Relaxed structures: P63/mmc Ti(10-10) on C2/c CaGa4O7(100)

4 cells of Ti(10-10) on 1 of CaGa4O7(100), with [1-210] along [001]; the film is strained by −1.7% and −4.1% in the plane and +3.4% along its normal. The learned potential PET-MAD placed the film on the substrate, for up to three pairs of terminations. DFT then relaxed up to 6 Å on each side of the interface, with the rest of the substrate held and the rest of the film rigid, and the same atoms of each slab alone.

The interface (Ca6Ga24O42Ti40), relaxed in r2SCAN+rVV10:
112
Lattice="5.6186 0 0 0 9.1174 0 0 0 43.2" pbc="T T F"
O 4.899 3.827 6.613
O 2.088 5.289 6.61
Ga 3.526 0.882 7.309
Ga 3.261 4.104 7.279
Ga 0.452 5.013 7.28
Ga 0.716 8.23 7.306
O 5.291 0.603 7.427
O 2.481 8.51 7.428
O 2.583 2.342 7.485
O 5.388 6.773 7.482
Ca 0.81 2.077 8.945
Ca 3.62 7.039 8.95
O 0.503 4.293 9.042
O 3.313 4.824 9.041
O 2.044 0.62 10.325
O 4.609 2.228 10.317
O 1.799 6.889 10.317
O 4.853 8.497 10.327
Ga 4.151 3.985 10.419
Ga 1.341 5.133 10.419
Ga 3.769 0.753 10.953
Ga 0.96 8.365 10.954
O 2.455 3.979 11.368
O 5.265 5.138 11.368
O 3.735 0.579 12.826
O 0.925 8.538 12.826
Ga 2.346 3.775 13.234
Ga 5.156 5.342 13.234
Ga 2.084 0.574 13.733
Ga 4.893 8.544 13.733
O 1.491 2.276 13.822
O 4.074 3.959 13.82
O 1.265 5.158 13.82
O 4.3 6.841 13.822
O 5.341 0.341 15.262
Ca 5.341 2.686 15.262
Ca 2.531 6.432 15.262
O 2.531 8.776 15.262
O 3.572 2.276 16.702
O 0.989 3.959 16.704
O 3.798 5.158 16.704
O 0.763 6.841 16.702
Ga 2.979 0.574 16.791
Ga 0.17 8.544 16.791
Ga 2.717 3.775 17.29
Ga 5.526 5.342 17.29
O 1.329 0.579 17.698
O 4.138 8.538 17.698
O 2.666 3.963 19.161
O 5.468 5.14 19.164
Ga 1.156 0.742 19.547
Ga 3.971 8.366 19.584
Ga 0.996 3.889 19.969
Ga 3.804 5.192 19.999
O 0.285 2.248 20.106
O 3.107 6.842 20.142
O 0.111 8.447 20.088
O 2.864 0.596 20.172
Ca 1.248 7.167 21.548
Ca 4.086 1.925 21.617
O 4.188 4.355 21.601
O 1.394 4.727 21.575
O 4.363 0.033 22.719
Ga 0.011 4.463 22.837
Ga 2.84 4.776 23.041
O 5.591 2.737 23.43
O 0.019 6.216 23.396
O 2.835 2.868 23.455
Ga 2.879 8.736 23.975
Ga 0.015 9.04 24.111
Ti 1.441 2.409 24.82
Ti 4.194 2.396 24.943
Ti 1.465 6.476 24.881
Ti 4.23 6.469 24.903
O 1.38 4.444 25.046
O 4.264 4.426 25.075
Ti 1.47 0.005 26.247
Ti 2.816 4.449 26.44
Ti 4.241 8.991 26.377
Ti 0.02 4.452 26.458
Ti 0.022 2.107 27.642
Ti 2.821 2.113 27.622
Ti 2.826 6.814 27.587
Ti 0.013 6.795 27.675
Ti 1.427 4.43 28.943
Ti 4.22 4.439 28.941
Ti 1.415 8.988 28.913
Ti 4.219 8.995 28.968
Ti 1.416 2.166 30.45
Ti 4.225 2.166 30.45
Ti 1.416 6.725 30.45
Ti 4.225 6.725 30.45
Ti 0.01 4.447 31.505
Ti 2.82 4.447 31.505
Ti 0.01 9.005 31.505
Ti 2.82 9.005 31.505
Ti 0.013 2.169 33.031
Ti 2.823 2.169 33.031
Ti 0.013 6.728 33.031
Ti 2.823 6.728 33.031
Ti 1.414 4.447 34.136
Ti 4.224 4.447 34.136
Ti 1.414 9.006 34.136
Ti 4.224 9.006 34.136
Ti 1.417 2.165 35.594
Ti 4.226 2.165 35.594
Ti 1.417 6.724 35.594
Ti 4.226 6.724 35.594
Ti 0.006 4.448 36.633
Ti 2.815 4.448 36.633
Ti 0.006 9.006 36.633
Ti 2.815 9.006 36.633

The strained slab of P63/mmc Ti(10-10) alone (Ti40), relaxed in r2SCAN+rVV10:
40
Lattice="5.6186 0 0 0 9.1174 0 0 0 25.6" pbc="T T F"
Ti 1.504 2.164 7.122
Ti 4.313 2.164 7.122
Ti 1.504 6.723 7.122
Ti 4.313 6.723 7.122
Ti 0.1 4.444 8.137
Ti 2.91 4.444 8.137
Ti 0.1 9.002 8.137
Ti 2.91 9.002 8.137
Ti 0.098 2.164 9.606
Ti 2.907 2.164 9.606
Ti 0.098 6.723 9.606
Ti 2.907 6.723 9.606
Ti 1.502 4.444 10.742
Ti 4.311 4.444 10.742
Ti 1.502 9.003 10.742
Ti 4.311 9.003 10.742
Ti 1.503 2.164 12.273
Ti 4.312 2.164 12.273
Ti 1.503 6.723 12.273
Ti 4.312 6.723 12.273
Ti 0.098 4.444 13.329
Ti 2.907 4.444 13.329
Ti 0.098 9.003 13.329
Ti 2.907 9.003 13.329
Ti 0.101 2.167 14.854
Ti 2.91 2.167 14.854
Ti 0.101 6.726 14.854
Ti 2.91 6.726 14.854
Ti 1.502 4.445 15.959
Ti 4.311 4.445 15.959
Ti 1.502 9.004 15.959
Ti 4.311 9.004 15.959
Ti 1.504 2.163 17.418
Ti 4.314 2.163 17.418
Ti 1.504 6.721 17.418
Ti 4.314 6.721 17.418
Ti 0.093 4.445 18.456
Ti 2.902 4.445 18.456
Ti 0.093 9.004 18.456
Ti 2.902 9.004 18.456
